Relaxed structures from a DFT study of O3 adsorbed on bare MgO(100)

They can include metastable forms and reference structures, such as a clean host or a free molecule. Learned potentials proposed many of the starting structures, and made any amorphous part.

A slab (Mg48O51), relaxed in r2SCAN+rVV10 with the first 32 atoms held:
99
Lattice="11.8655 0 0 0 11.8655 0 0 0 21" pbc="T T F"
O 1.464 1.476 5
O 4.431 1.476 5
O 7.397 1.476 5
O 10.364 1.476 5
Mg 2.948 2.96 5.04
Mg 5.915 2.96 5.04
Mg 8.881 2.96 5.04
Mg 11.847 2.96 5.04
O 1.464 4.442 5
O 4.431 4.442 5
O 7.397 4.442 5
O 10.364 4.442 5
Mg 2.948 5.926 5.04
Mg 5.915 5.926 5.04
Mg 8.881 5.926 5.04
Mg 11.847 5.926 5.04
O 1.464 7.408 5
O 4.431 7.408 5
O 7.397 7.408 5
O 10.364 7.408 5
Mg 2.948 8.892 5.04
Mg 5.915 8.892 5.04
Mg 8.881 8.892 5.04
Mg 11.847 8.892 5.04
O 1.464 10.375 5
O 4.431 10.375 5
O 7.397 10.375 5
O 10.364 10.375 5
Mg 2.948 11.859 5.04
Mg 5.915 11.859 5.04
Mg 8.881 11.859 5.04
Mg 11.847 11.859 5.04
Mg 1.462 1.481 7.124
Mg 4.431 1.477 7.12
Mg 7.4 1.481 7.125
Mg 10.364 1.483 7.114
O 2.948 2.959 7.12
O 5.914 2.959 7.12
O 8.883 2.959 7.128
O 11.845 2.959 7.128
Mg 1.462 4.438 7.124
Mg 4.431 4.442 7.121
Mg 7.4 4.438 7.125
Mg 10.364 4.436 7.114
O 2.947 5.927 7.119
O 5.915 5.927 7.119
O 8.881 5.928 7.119
O 11.847 5.928 7.119
Mg 1.468 7.41 7.12
Mg 4.431 7.408 7.12
Mg 7.395 7.409 7.12
Mg 10.364 7.409 7.122
O 2.948 8.892 7.119
O 5.914 8.892 7.119
O 8.88 8.892 7.119
O 11.848 8.892 7.119
Mg 1.467 10.374 7.12
Mg 4.431 10.376 7.12
Mg 7.395 10.374 7.12
Mg 10.364 10.375 7.122
O 2.948 11.857 7.119
O 5.915 11.857 7.119
O 8.881 11.856 7.119
O 11.847 11.856 7.119
O 10.364 1.438 9.211
O 1.47 1.469 9.235
O 4.431 1.476 9.239
O 7.392 1.469 9.235
Mg 2.949 2.959 9.203
Mg 5.913 2.959 9.203
O 1.47 4.45 9.235
O 4.431 4.443 9.239
O 7.392 4.45 9.235
O 10.364 4.481 9.211
Mg 2.951 5.925 9.202
Mg 5.911 5.925 9.202
Mg 8.87 5.936 9.201
Mg 11.857 5.936 9.201
O 1.466 7.412 9.239
O 4.431 7.409 9.239
O 7.396 7.412 9.239
O 10.364 7.413 9.24
Mg 2.949 8.892 9.201
Mg 5.913 8.892 9.201
Mg 8.88 8.892 9.201
Mg 11.848 8.892 9.201
O 1.466 10.372 9.239
O 4.431 10.375 9.239
O 7.396 10.372 9.239
O 10.364 10.371 9.24
Mg 8.871 11.848 9.201
Mg 11.857 11.848 9.201
Mg 2.951 11.859 9.202
Mg 5.911 11.859 9.202
Mg 8.88 2.959 9.258
Mg 11.847 2.959 9.258
O 9.258 2.964 11.383
O 11.47 2.963 11.383
O 10.364 2.967 12.046

A slab (Mg48O51), relaxed in r2SCAN+rVV10 with the first 32 atoms held:
99
Lattice="11.8655 0 0 0 11.8655 0 0 0 21" pbc="T T F"
O 1.464 1.476 5
O 4.431 1.476 5
O 7.397 1.476 5
O 10.364 1.476 5
Mg 2.948 2.96 5.04
Mg 5.915 2.96 5.04
Mg 8.881 2.96 5.04
Mg 11.847 2.96 5.04
O 1.464 4.442 5
O 4.431 4.442 5
O 7.397 4.442 5
O 10.364 4.442 5
Mg 2.948 5.926 5.04
Mg 5.915 5.926 5.04
Mg 8.881 5.926 5.04
Mg 11.847 5.926 5.04
O 1.464 7.408 5
O 4.431 7.408 5
O 7.397 7.408 5
O 10.364 7.408 5
Mg 2.948 8.892 5.04
Mg 5.915 8.892 5.04
Mg 8.881 8.892 5.04
Mg 11.847 8.892 5.04
O 1.464 10.375 5
O 4.431 10.375 5
O 7.397 10.375 5
O 10.364 10.375 5
Mg 2.948 11.859 5.04
Mg 5.915 11.859 5.04
Mg 8.881 11.859 5.04
Mg 11.847 11.859 5.04
Mg 1.465 1.469 7.114
Mg 4.429 1.472 7.124
Mg 7.397 1.475 7.121
Mg 10.366 1.472 7.124
O 2.948 2.961 7.119
O 5.914 2.96 7.119
O 8.881 2.96 7.119
O 11.847 2.962 7.12
Mg 1.465 4.443 7.122
Mg 4.434 4.443 7.12
Mg 7.397 4.442 7.121
Mg 10.361 4.443 7.12
O 2.948 5.926 7.119
O 5.915 5.926 7.119
O 8.88 5.926 7.119
O 11.846 5.926 7.119
Mg 1.464 7.408 7.122
Mg 4.434 7.408 7.12
Mg 7.397 7.409 7.121
Mg 10.361 7.408 7.12
O 2.948 8.89 7.119
O 5.914 8.891 7.119
O 8.881 8.891 7.119
O 11.847 8.89 7.119
Mg 1.464 10.382 7.114
Mg 4.429 10.38 7.124
Mg 7.397 10.376 7.121
Mg 10.366 10.38 7.125
O 2.946 11.858 7.128
O 5.915 11.858 7.12
O 8.88 11.859 7.12
O 11.849 11.858 7.128
O 1.464 1.514 9.211
O 4.436 1.483 9.235
O 7.397 1.476 9.239
O 10.359 1.483 9.235
Mg 2.958 2.969 9.201
Mg 5.917 2.959 9.202
Mg 8.877 2.959 9.202
Mg 11.837 2.97 9.201
O 1.465 4.446 9.24
O 4.433 4.445 9.239
O 7.397 4.443 9.24
O 10.362 4.445 9.239
Mg 2.949 5.926 9.201
Mg 5.915 5.926 9.202
Mg 8.879 5.926 9.202
Mg 11.846 5.926 9.201
O 1.465 7.405 9.24
O 4.433 7.406 9.239
O 7.397 7.408 9.24
O 10.362 7.406 9.239
Mg 2.958 8.882 9.201
Mg 5.917 8.892 9.202
Mg 8.878 8.893 9.202
Mg 11.837 8.882 9.201
O 1.465 10.337 9.211
O 4.436 10.368 9.235
O 7.397 10.375 9.239
O 10.358 10.368 9.235
Mg 5.915 11.858 9.203
Mg 8.88 11.858 9.203
Mg 2.948 11.858 9.258
Mg 11.847 11.859 9.258
O 2.571 0.003 11.383
O 0.36 11.854 11.383
O 1.465 11.864 12.046
